Relaxed surfaces of La3Ni4Ga4 (I-43m)

Miller indices refer to the conventional cell with roughly a = 7.5 Å. A slab's termination, or an adsorbate's site, needn't be the most stable one. Unless it was free, the lattice is the bulk crystal's, which may come from another functional.

A (211) slab (12 Ga, 9 La and 12 Ni atoms), relaxed in RPBE with the first 14 atoms held:
33
Lattice="6.5782 0 0 0 10.7421 0 0 0 24.943" pbc="T T F"
Ga 1.786 0 10.921
Ni 5.97 0 10.921
La 4.385 5.371 10.921
Ga 0.866 5.371 11.571
Ga 5.252 2.122 12.146
Ga 5.252 8.62 12.146
Ni 3.857 0 12.415
La 2.193 2.686 12.471
La 2.193 8.057 12.471
Ni 6.05 4.077 13.275
Ni 6.05 6.665 13.275
La 0 0 14.022
Ni 1.585 5.371 14.022
Ga 3.979 5.371 14.022
La 2.431 0 7.94
Ga 5.466 0 8.459
Ga 3.021 3.183 8.985
Ga 3.021 7.559 8.985
La 6.534 2.77 9.336
La 6.534 7.972 9.336
Ni 2.014 5.371 9.501
Ni 3.906 1.277 10.137
Ni 3.906 9.465 10.137
Ga 3.14 0 14.557
Ga 0.974 3.419 15.411
Ni 6.036 5.371 15.373
Ga 0.974 7.324 15.411
La 4.411 2.783 15.854
La 4.411 7.959 15.854
Ni 1.67 1.245 16.067
Ni 1.67 9.497 16.067
Ni 3.964 0 16.735
Ga 6.345 0 17.107

A (211) slab (12 Ga, 9 La and 12 Ni atoms), relaxed in RPBE with the first 18 atoms held:
33
Lattice="6.5782 0 0 0 10.7421 0 0 0 24.943" pbc="T T F"
La 2.431 0 6.69
Ga 5.466 0 7.209
Ga 3.021 3.183 7.735
Ga 3.021 7.559 7.735
La 6.534 2.77 8.086
La 6.534 7.972 8.086
Ni 2.014 5.371 8.251
Ni 3.906 1.277 8.887
Ni 3.906 9.465 8.887
Ga 1.786 0 9.671
Ni 5.97 0 9.671
La 4.385 5.371 9.671
Ga 0.866 5.371 10.321
Ga 5.252 2.122 10.896
Ga 5.252 8.62 10.896
Ni 3.857 0 11.165
La 2.193 2.686 11.221
La 2.193 8.057 11.221
Ni 6.055 4.044 12.005
Ni 6.055 6.698 12.005
Ni 1.611 5.371 12.679
La 6.55 0 12.809
Ga 3.979 5.371 12.791
Ga 3.125 0 13.303
Ga 0.999 3.438 14.147
Ni 6.061 5.371 14.085
Ga 0.999 7.304 14.147
La 4.437 2.778 14.608
La 4.437 7.964 14.608
Ni 1.672 1.253 14.814
Ni 1.672 9.489 14.814
Ni 3.984 0 15.471
Ga 6.365 0 15.879

A (211) slab with O added as an adsorbate (12 Ga, 9 La, 12 Ni and 1 O atoms), relaxed in RPBE with the first 18 atoms held:
34
Lattice="6.5782 0 0 0 10.7421 0 0 0 24.943" pbc="T T F"
Ga 6.345 0 6.586
Ni 3.964 0 6.958
Ni 1.67 1.245 7.626
Ni 1.67 9.497 7.626
La 4.411 2.783 7.839
La 4.411 7.959 7.839
Ga 0.974 3.419 8.282
Ni 6.036 5.371 8.32
Ga 0.974 7.324 8.282
Ga 3.14 0 9.136
La 0 0 9.671
Ni 1.585 5.371 9.671
Ga 3.979 5.371 9.671
Ni 6.05 4.077 10.418
Ni 6.05 6.665 10.418
La 2.193 2.686 11.221
La 2.193 8.057 11.221
Ni 3.857 0 11.278
Ga 5.352 2.174 11.646
Ga 5.352 8.569 11.646
Ga 0.833 5.371 11.999
Ni 6.164 0 12.508
La 4.311 5.371 12.755
Ga 1.922 0 12.881
Ni 4.124 1.261 13.597
Ni 4.124 9.481 13.597
Ni 2.111 5.371 14.004
Ga 2.919 3.066 14.603
Ga 2.919 7.676 14.603
La 6.421 3.234 14.657
La 6.421 7.509 14.657
O 5.73 5.371 14.779
Ga 5.953 0 14.945
La 2.864 0 15.791

A (211) slab with O added as an adsorbate (12 Ga, 9 La, 12 Ni and 1 O atoms), relaxed in RPBE with the first 18 atoms held:
34
Lattice="6.5782 0 0 0 10.7421 0 0 0 24.943" pbc="T T F"
Ga 6.345 0 6.586
Ni 3.964 0 6.958
Ni 1.67 1.245 7.626
Ni 1.67 9.497 7.626
La 4.411 2.783 7.839
La 4.411 7.959 7.839
Ga 0.974 3.419 8.282
Ni 6.036 5.371 8.32
Ga 0.974 7.324 8.282
Ga 3.14 0 9.136
La 0 0 9.671
Ni 1.585 5.371 9.671
Ga 3.979 5.371 9.671
Ni 6.05 4.077 10.418
Ni 6.05 6.665 10.418
La 2.193 2.686 11.221
La 2.193 8.057 11.221
Ni 3.857 0 11.278
Ga 5.32 2.142 11.624
Ga 5.291 8.602 11.582
Ga 0.772 5.379 12.099
La 4.319 5.341 12.711
Ni 6.101 10.73 12.677
Ga 1.878 10.735 12.843
Ni 3.982 9.449 13.529
Ni 4 1.26 13.559
Ni 2.023 5.434 14.1
La 6.573 7.871 14.394
La 6.567 2.856 14.595
Ga 3.098 7.562 14.632
Ga 3.103 3.243 14.671
Ga 5.528 10.666 15.117
La 2.422 0.221 15.893
O 1.653 2.267 15.98

A (211) slab with O added as an adsorbate (12 Ga, 9 La, 12 Ni and 1 O atoms), relaxed in RPBE with the first 18 atoms held:
34
Lattice="6.5782 0 0 0 10.7421 0 0 0 24.943" pbc="T T F"
Ga 6.345 0 6.586
Ni 3.964 0 6.958
Ni 1.67 1.245 7.626
Ni 1.67 9.497 7.626
La 4.411 2.783 7.839
La 4.411 7.959 7.839
Ga 0.974 3.419 8.282
Ni 6.036 5.371 8.32
Ga 0.974 7.324 8.282
Ga 3.14 0 9.136
La 0 0 9.671
Ni 1.585 5.371 9.671
Ga 3.979 5.371 9.671
Ni 6.05 4.077 10.418
Ni 6.05 6.665 10.418
La 2.193 2.686 11.221
La 2.193 8.057 11.221
Ni 3.857 0 11.278
Ga 5.301 8.608 11.573
Ga 5.313 2.14 11.667
Ga 0.805 5.371 12.093
La 4.358 5.42 12.678
Ni 6.092 10.724 12.707
Ga 1.871 10.729 12.863
Ni 3.94 9.363 13.477
Ni 3.968 1.195 13.606
Ni 2.048 5.361 14.106
La 0.009 7.831 14.388
Ga 3.203 3.229 14.513
La 0.034 2.813 14.656
Ga 3.068 7.526 14.695
Ga 5.442 10.557 15.109
La 2.305 0.12 15.976
O 1.271 1.958 16.226

A (211) slab (12 Ga, 9 La and 12 Ni atoms), relaxed in RPBE with the first 18 atoms held:
33
Lattice="6.5782 0 0 0 10.7421 0 0 0 24.943" pbc="T T F"
Ga 6.345 0 6.586
Ni 3.964 0 6.958
Ni 1.67 1.245 7.626
Ni 1.67 9.497 7.626
La 4.411 2.783 7.839
La 4.411 7.959 7.839
Ga 0.974 3.419 8.282
Ni 6.036 5.371 8.32
Ga 0.974 7.324 8.282
Ga 3.14 0 9.136
La 0 0 9.671
Ni 1.585 5.371 9.671
Ga 3.979 5.371 9.671
Ni 6.05 4.077 10.418
Ni 6.05 6.665 10.418
La 2.193 2.686 11.221
La 2.193 8.057 11.221
Ni 3.857 0 11.278
Ga 5.29 2.139 11.576
Ga 5.29 8.603 11.576
Ga 0.758 5.371 12.117
Ni 6.067 0 12.675
La 4.294 5.371 12.719
Ga 1.838 0 12.787
Ni 3.971 1.269 13.552
Ni 3.971 9.473 13.552
Ni 1.965 5.371 14.157
La 6.506 2.874 14.411
La 6.506 7.868 14.411
Ga 3.002 3.17 14.66
Ga 3.002 7.573 14.66
Ga 5.572 0 15.141
La 2.498 0 15.75

A (211) slab with O2H added as an adsorbate (12 Ga, 1 H, 9 La, 12 Ni and 2 O atoms), relaxed in RPBE with the first 18 atoms held:
36
Lattice="6.5782 0 0 0 10.7421 0 0 0 24.943" pbc="T T F"
La 2.431 0 6.69
Ga 5.466 0 7.209
Ga 3.021 3.183 7.735
Ga 3.021 7.559 7.735
La 6.534 2.77 8.086
La 6.534 7.972 8.086
Ni 2.014 5.371 8.251
Ni 3.906 1.277 8.887
Ni 3.906 9.465 8.887
Ga 1.786 0 9.671
Ni 5.97 0 9.671
La 4.385 5.371 9.671
Ga 0.866 5.371 10.321
Ga 5.252 2.122 10.896
Ga 5.252 8.62 10.896
Ni 3.857 0 11.165
La 2.193 2.686 11.221
La 2.193 8.057 11.221
Ni 6.05 4.054 11.965
Ni 6.003 6.664 11.969
Ga 3.931 5.244 12.66
Ni 1.544 5.345 12.759
La 6.234 0.045 13.034
Ga 2.942 0.034 13.293
Ga 0.785 7.362 14.018
Ga 0.691 3.293 14.054
Ni 5.921 5.355 14.131
Ni 1.556 9.45 14.835
Ni 1.471 1.175 14.871
La 4.161 7.597 14.947
Ni 3.846 10.582 15.447
La 4.037 3.36 15.669
O 4.641 5.567 15.656
Ga 6.21 10.566 16.029
O 3.809 3.017 17.748
H 3.791 2.913 18.708

A (211) slab with O2H added as an adsorbate (12 Ga, 1 H, 9 La, 12 Ni and 2 O atoms), relaxed in RPBE with the first 18 atoms held:
36
Lattice="6.5782 0 0 0 10.7421 0 0 0 24.943" pbc="T T F"
Ga 6.345 0 6.586
Ni 3.964 0 6.958
Ni 1.67 1.245 7.626
Ni 1.67 9.497 7.626
La 4.411 2.783 7.839
La 4.411 7.959 7.839
Ga 0.974 3.419 8.282
Ni 6.036 5.371 8.32
Ga 0.974 7.324 8.282
Ga 3.14 0 9.136
La 0 0 9.671
Ni 1.585 5.371 9.671
Ga 3.979 5.371 9.671
Ni 6.05 4.077 10.418
Ni 6.05 6.665 10.418
La 2.193 2.686 11.221
La 2.193 8.057 11.221
Ni 3.857 0 11.278
Ga 5.302 2.148 11.596
Ga 5.309 8.595 11.593
Ga 0.76 5.369 12.111
Ni 6.145 0.003 12.567
La 4.298 5.389 12.701
Ga 1.907 -0.001 12.894
Ni 4.044 9.448 13.544
Ni 4.042 1.265 13.562
Ni 1.98 5.366 14.142
La 6.51 2.929 14.439
La 6.499 7.777 14.448
Ga 3.037 3.162 14.588
Ga 2.999 7.594 14.625
Ga 5.686 10.72 15.004
La 2.544 10.722 16.073
O 3.206 10.584 18.221
O 1.89 0.499 18.483
H 1.425 10.556 19.001

A (211) slab (12 Ga, 9 La and 12 Ni atoms), relaxed in RPBE with the first 20 atoms held:
33
Lattice="6.5782 0 0 0 10.7421 0 0 0 24.943" pbc="T T F"
La 2.431 0 6.69
Ga 5.466 0 7.209
Ga 3.021 3.183 7.735
Ga 3.021 7.559 7.735
La 6.534 2.77 8.086
La 6.534 7.972 8.086
Ni 2.014 5.371 8.251
Ni 3.906 1.277 8.887
Ni 3.906 9.465 8.887
Ga 1.786 0 9.671
Ni 5.97 0 9.671
La 4.385 5.371 9.671
Ga 0.866 5.371 10.321
Ga 5.252 2.122 10.896
Ga 5.252 8.62 10.896
Ni 3.857 0 11.165
La 2.193 2.686 11.221
La 2.193 8.057 11.221
Ni 6.05 4.077 12.025
Ni 6.05 6.665 12.025
Ni 1.608 5.371 12.687
La 6.549 0 12.81
Ga 3.972 5.371 12.8
Ga 3.125 0 13.303
Ni 6.058 5.371 14.111
Ga 1.001 3.438 14.155
Ga 1.001 7.304 14.155
La 4.437 2.777 14.611
La 4.437 7.965 14.611
Ni 1.673 1.252 14.816
Ni 1.673 9.49 14.816
Ni 3.985 0 15.471
Ga 6.366 0 15.881

A (211) slab with H added as an adsorbate (12 Ga, 1 H, 9 La and 12 Ni atoms), relaxed in RPBE with the first 20 atoms held:
34
Lattice="6.5782 0 0 0 10.7421 0 0 0 24.943" pbc="T T F"
La 2.431 0 6.69
Ga 5.466 0 7.209
Ga 3.021 3.183 7.735
Ga 3.021 7.559 7.735
La 6.534 2.77 8.086
La 6.534 7.972 8.086
Ni 2.014 5.371 8.251
Ni 3.906 1.277 8.887
Ni 3.906 9.465 8.887
Ga 1.786 0 9.671
Ni 5.97 0 9.671
La 4.385 5.371 9.671
Ga 0.866 5.371 10.321
Ga 5.252 2.122 10.896
Ga 5.252 8.62 10.896
Ni 3.857 0 11.165
La 2.193 2.686 11.221
La 2.193 8.057 11.221
Ni 6.05 4.077 12.025
Ni 6.05 6.665 12.025
Ni 1.583 5.371 12.712
Ga 3.95 5.371 12.716
La 6.523 0 12.824
Ga 3.122 10.741 13.305
Ga 0.999 3.428 14.12
Ga 1.002 7.314 14.121
Ni 5.984 5.372 14.156
La 4.443 2.867 14.637
La 4.447 7.875 14.637
Ni 1.668 1.252 14.818
Ni 1.667 9.491 14.819
Ni 3.97 0.004 15.469
H 5.194 5.369 15.516
Ga 6.348 0.002 15.881

A (211) slab with H added as an adsorbate (12 Ga, 1 H, 9 La and 12 Ni atoms), relaxed in RPBE with the first 21 atoms held:
34
Lattice="6.5782 0 0 0 10.7421 0 0 0 24.943" pbc="T T F"
Ga 6.345 0 6.586
Ni 3.964 0 6.958
Ni 1.67 1.245 7.626
Ni 1.67 9.497 7.626
La 4.411 2.783 7.839
La 4.411 7.959 7.839
Ga 0.974 3.419 8.282
Ni 6.036 5.371 8.32
Ga 0.974 7.324 8.282
Ga 3.14 0 9.136
La 0 0 9.671
Ni 1.585 5.371 9.671
Ga 3.979 5.371 9.671
Ni 6.05 4.077 10.418
Ni 6.05 6.665 10.418
La 2.193 2.686 11.221
La 2.193 8.057 11.221
Ni 3.857 0 11.278
Ga 5.252 2.122 11.547
Ga 5.252 8.62 11.547
Ga 0.866 5.371 12.122
Ni 6.068 0.004 12.678
La 4.36 5.325 12.719
Ga 1.85 0.008 12.811
Ni 3.993 1.28 13.566
Ni 3.986 9.486 13.552
Ni 2.081 5.409 14.14
La 6.567 2.736 14.378
La 6.557 7.881 14.362
Ga 3.099 3.212 14.704
Ga 3.052 7.59 14.655
Ga 5.576 10.691 15.176
La 2.534 0.029 15.779
H 1.89 2.362 15.842

A (211) slab with OH added as an adsorbate (12 Ga, 1 H, 9 La, 12 Ni and 1 O atoms), relaxed in RPBE with the first 21 atoms held:
35
Lattice="6.5782 0 0 0 10.7421 0 0 0 24.943" pbc="T T F"
Ga 6.345 0 6.586
Ni 3.964 0 6.958
Ni 1.67 1.245 7.626
Ni 1.67 9.497 7.626
La 4.411 2.783 7.839
La 4.411 7.959 7.839
Ga 0.974 3.419 8.282
Ni 6.036 5.371 8.32
Ga 0.974 7.324 8.282
Ga 3.14 0 9.136
La 0 0 9.671
Ni 1.585 5.371 9.671
Ga 3.979 5.371 9.671
Ni 6.05 4.077 10.418
Ni 6.05 6.665 10.418
La 2.193 2.686 11.221
La 2.193 8.057 11.221
Ni 3.857 0 11.278
Ga 5.252 2.122 11.547
Ga 5.252 8.62 11.547
Ga 0.866 5.371 12.122
Ni 6.15 0 12.497
La 4.337 5.371 12.71
Ga 1.905 0 12.853
Ni 4.13 1.262 13.591
Ni 4.13 9.48 13.591
Ni 2.163 5.371 14.094
La 6.44 3.165 14.54
La 6.439 7.576 14.541
Ga 2.925 3.056 14.607
Ga 2.924 7.686 14.608
Ga 5.945 0 14.966
O 5.56 5.372 15.286
H 4.667 5.367 15.69
La 2.76 0 15.768
